Relaxed structures: C2/m Y2Si2O7(110) on F-43m ZnTe(110)

4 cells of Y2Si2O7(110) on 4 of ZnTe(110), with [1-1-2] along [1-1-2]; the film is strained by +3.6% and −4.4% in the plane and +1.0% along its normal. The learned potential PET-MAD placed the film on the substrate, for up to three pairs of terminations. DFT then relaxed up to 6 Å on each side of the interface, with the rest of the substrate held and the rest of the film rigid, and the same atoms of each slab alone.

The strained slab of C2/m Y2Si2O7(110) alone (112 O, 32 Si and 32 Y atoms), relaxed in r2SCAN+rVV10:
176
Lattice="4.303 6.0853 0 -12.909 6.0853 0 0 0 33.6" pbc="T T F"
O -2.158 3.094 6.543
O -8.612 6.136 6.543
O 0.602 2.479 6.653
O -5.853 5.521 6.653
O 3.171 5.477 6.708
O -3.283 8.52 6.708
O -0.613 7.803 6.943
O -7.068 10.846 6.943
Y -3.989 4.467 7.038
Y -10.444 7.51 7.038
Y 1.525 6.835 7.117
Y -4.93 9.878 7.117
Si -0.75 2.921 7.408
Si -7.205 5.964 7.408
Si -2.154 7.686 7.506
Si -8.609 10.729 7.506
O -2.781 6.168 7.823
O -9.236 9.211 7.823
O -1.28 1.72 8.39
O -0.509 4.217 8.376
O -7.734 4.763 8.391
O -6.963 7.26 8.375
O -4.343 4.151 9.099
O 1.169 6.013 9.105
O -10.797 7.193 9.099
O -2.007 8.207 9.111
O -5.285 9.056 9.105
O -8.461 11.249 9.111
Si 0.213 4.838 9.719
Si -6.241 7.881 9.718
Si -5.273 3.107 9.968
Si -11.728 6.15 9.968
Y -3.13 6.049 10.178
Y -9.585 9.091 10.178
Y -2.011 1.422 10.389
Y -8.466 4.465 10.389
O 1.13 3.726 10.505
O -5.324 6.768 10.504
O -4.195 2.166 10.731
O -10.65 5.209 10.731
O -0.966 5.491 10.655
O -7.42 8.534 10.654
O 0.152 0.891 10.916
O -6.302 3.934 10.916
O -1.588 2.927 11.983
O -3.713 4.676 12.005
O -8.042 5.97 11.983
O 1.665 6.197 12.005
O -2.663 7.491 11.983
O -10.168 7.719 12.005
O -4.789 9.24 12.005
O -9.118 10.534 11.983
Y 0.603 2.402 12.427
Y -5.852 5.445 12.427
Y -0.473 6.966 12.427
Y -6.928 10.009 12.427
Si -2.796 3.627 12.842
Si 2.583 5.149 12.842
Si -9.25 6.67 12.842
Si -3.872 8.191 12.842
O -3.73 2.511 13.566
O 1.648 4.032 13.566
O -10.185 5.553 13.566
O -4.806 7.075 13.566
O -2.106 4.427 14.078
O 3.273 5.948 14.078
O -8.56 7.469 14.078
O -3.182 8.991 14.078
O 0.592 1.789 14.581
O -5.863 4.831 14.581
O -0.484 6.353 14.581
O -6.939 9.395 14.581
Si -0.341 0.673 15.308
Si -6.796 3.715 15.308
Si -1.417 5.237 15.308
Si -7.872 8.279 15.308
Y -3.743 1.899 15.721
Y 1.636 3.421 15.721
Y -10.197 4.942 15.721
Y -4.818 6.463 15.721
O -0.497 4.193 16.149
O -6.952 7.235 16.149
O -1.573 8.757 16.149
O -8.027 11.799 16.149
O -1.551 1.377 16.162
O -8.005 4.42 16.162
O -2.626 5.941 16.162
O -9.081 8.984 16.162
O 1.038 2.074 17.442
O -3.291 3.368 17.421
O 2.088 4.889 17.421
O -5.417 5.117 17.442
O -9.745 6.411 17.421
O -0.038 6.638 17.442
O -4.367 7.932 17.421
O -6.492 9.681 17.442
Y -1.101 2.843 17.864
Y -7.555 5.886 17.864
Y -2.176 7.407 17.864
Y -8.631 10.45 17.864
Si -4.499 4.068 18.28
Si 0.88 5.59 18.28
Si -10.954 7.111 18.28
Si -5.575 8.632 18.28
O -5.434 2.952 19.003
O -0.055 4.473 19.003
O -11.888 5.994 19.003
O -6.509 7.516 19.003
O -3.809 4.867 19.515
O 1.57 6.389 19.515
O -10.264 7.91 19.515
O -4.885 9.431 19.515
O -1.112 2.23 20.018
O -7.566 5.272 20.018
O -2.188 6.794 20.018
O -8.642 9.836 20.018
Si -2.045 1.113 20.745
Si -8.499 4.156 20.745
Si -3.12 5.678 20.745
Si -9.575 8.72 20.745
Y -0.067 3.862 21.159
Y -6.522 6.904 21.159
Y -1.143 8.426 21.159
Y -7.598 11.468 21.159
O -3.254 1.818 21.599
O 2.125 3.34 21.599
O -2.2 4.634 21.587
O -9.708 4.861 21.599
O 3.178 6.155 21.587
O -4.33 6.382 21.599
O -8.655 7.676 21.587
O -3.276 9.198 21.587
O -4.966 3.815 22.767
O 0.413 5.337 22.767
O -11.421 6.858 22.767
O -6.042 8.379 22.767
O -0.63 2.573 22.919
O -7.084 5.616 22.919
O -1.705 7.137 22.919
O -8.16 10.18 22.919
Y -2.796 3.312 23.314
Y 2.583 4.834 23.314
Y -9.25 6.355 23.314
Y -3.871 7.877 23.314
Si 0.391 1.56 23.682
Si -6.064 4.603 23.682
Si -0.685 6.124 23.682
Si -7.139 9.167 23.682
O -0.569 0.492 24.468
O -7.023 3.534 24.468
O -1.644 5.056 24.468
O -8.099 8.098 24.468
O 1.343 2.394 24.719
O -5.111 5.437 24.719
O 0.267 6.958 24.719
O -6.187 10.001 24.719
O -3.143 3.08 25.542
O 2.236 4.601 25.542
O -9.597 6.123 25.542
O -4.219 7.644 25.542
Si 1.528 3.23 26.149
Si -4.926 6.273 26.149
Si 0.453 7.794 26.149
Si -6.002 10.837 26.149
Y -1.917 4.527 26.512
Y 3.462 6.048 26.512
Y -8.372 7.569 26.512
Y -2.993 9.091 26.512
O 0.05 3.476 26.772
O -6.404 6.518 26.772
O -1.026 8.04 26.772
O -7.48 11.082 26.772
O -3.772 5.584 27.053
O 1.607 7.105 27.053
O -10.226 8.627 27.053
O -4.847 10.148 27.053
